Relaxed crystal structures

KVF6 (R-3), relaxed in r2SCAN+U:
{"group": "R-3", "cell": {"a": 7.319, "c": 7.205}, "sites": [["K", "3b", 0, 0, 0.5], ["V", "3a", 0, 0, 0], ["F", "18f", 0.153, -0.0698, 0.1449]]}

KVF6 (R-3m), relaxed in PBE+U:
{"group": "R-3m", "cell": {"a": 7.632, "c": 7.531}, "sites": [["K", "3a", 0, 0, 0], ["V", "3b", 0, 0, 0.5], ["F", "18h", 0.1105, 0.8895, 0.6398]]}

NaVF6 (R-3), relaxed in r2SCAN+U:
{"group": "R-3", "cell": {"a": 5.247, "c": 14.328}, "sites": [["Na", "3b", 0, 0, 0.5], ["V", "3a", 0, 0, 0], ["F", "18f", 0.2639, 0.2884, 0.0719]]}

CsKVF7 (Cmme), relaxed in r2SCAN+U:
{"group": "Cmme", "cell": {"a": 8.394, "b": 8.2, "c": 10.467}, "sites": [["K", "4a", 0.25, 0, 0], ["Cs", "4g", 0, 0.25, 0.6348], ["V", "4g", 0, 0.25, 0.2171], ["F", "4g", 0, 0.25, 0.0345], ["F", "8m", 0, 0.4691, 0.1612], ["F", "8m", 0, 0.3839, 0.3616], ["F", "8n", 0.213, 0.25, 0.2053]]}

CsKVF7 (Pmmn), relaxed in r2SCAN+U:
{"group": "Pmmn", "origin": 2, "cell": {"a": 5.62, "b": 5.785, "c": 10.562}, "sites": [["Cs", "2a", 0.25, 0.25, 0.1332], ["K", "2b", 0.25, 0.75, 0.5077], ["V", "2a", 0.25, 0.25, 0.7217], ["F", "2a", 0.25, 0.25, 0.5381], ["F", "4e", 0.25, 0.0551, 0.8619], ["F", "8g", 0.0142, 0.0424, 0.6826]]}

CsKVF7 (Pmmn), relaxed in r2SCAN+U:
{"group": "Pmmn", "origin": 2, "cell": {"a": 5.734, "b": 5.852, "c": 10.437}, "sites": [["K", "2a", 0.25, 0.25, 0.1375], ["Cs", "2b", 0.25, 0.75, 0.5076], ["V", "2a", 0.25, 0.25, 0.7664], ["F", "2a", 0.25, 0.25, 0.5781], ["F", "4e", 0.25, 0.0579, 0.9061], ["F", "8g", 0.0176, 0.0447, 0.7262]]}

CsKVF7 (P21/m), relaxed in r2SCAN+U:
{"group": "P2_1/m", "cell": {"a": 6.018, "b": 5.438, "c": 10.806, "beta": 88.51}, "sites": [["K", "2e", 0.7726, 0.25, 0.0153], ["Cs", "2e", 0.229, 0.25, 0.6796], ["V", "2e", 0.2829, 0.25, 0.2944], ["F", "2e", 0.1768, 0.25, 0.936], ["F", "2e", 0.5523, 0.25, 0.361], ["F", "4f", 0.1993, 0.0183, 0.4021], ["F", "2e", 0.0114, 0.25, 0.2318], ["F", "4f", 0.3737, 0.0197, 0.1874]]}

CsKVF7 (Pmmn), relaxed in r2SCAN:
{"group": "Pmmn", "origin": 2, "cell": {"a": 5.617, "b": 5.782, "c": 10.565}, "sites": [["Cs", "2a", 0.25, 0.25, 0.1332], ["K", "2b", 0.25, 0.75, 0.5077], ["V", "2a", 0.25, 0.25, 0.7218], ["F", "2a", 0.25, 0.25, 0.5382], ["F", "4e", 0.25, 0.0551, 0.862], ["F", "8g", 0.0143, 0.0424, 0.6827]]}
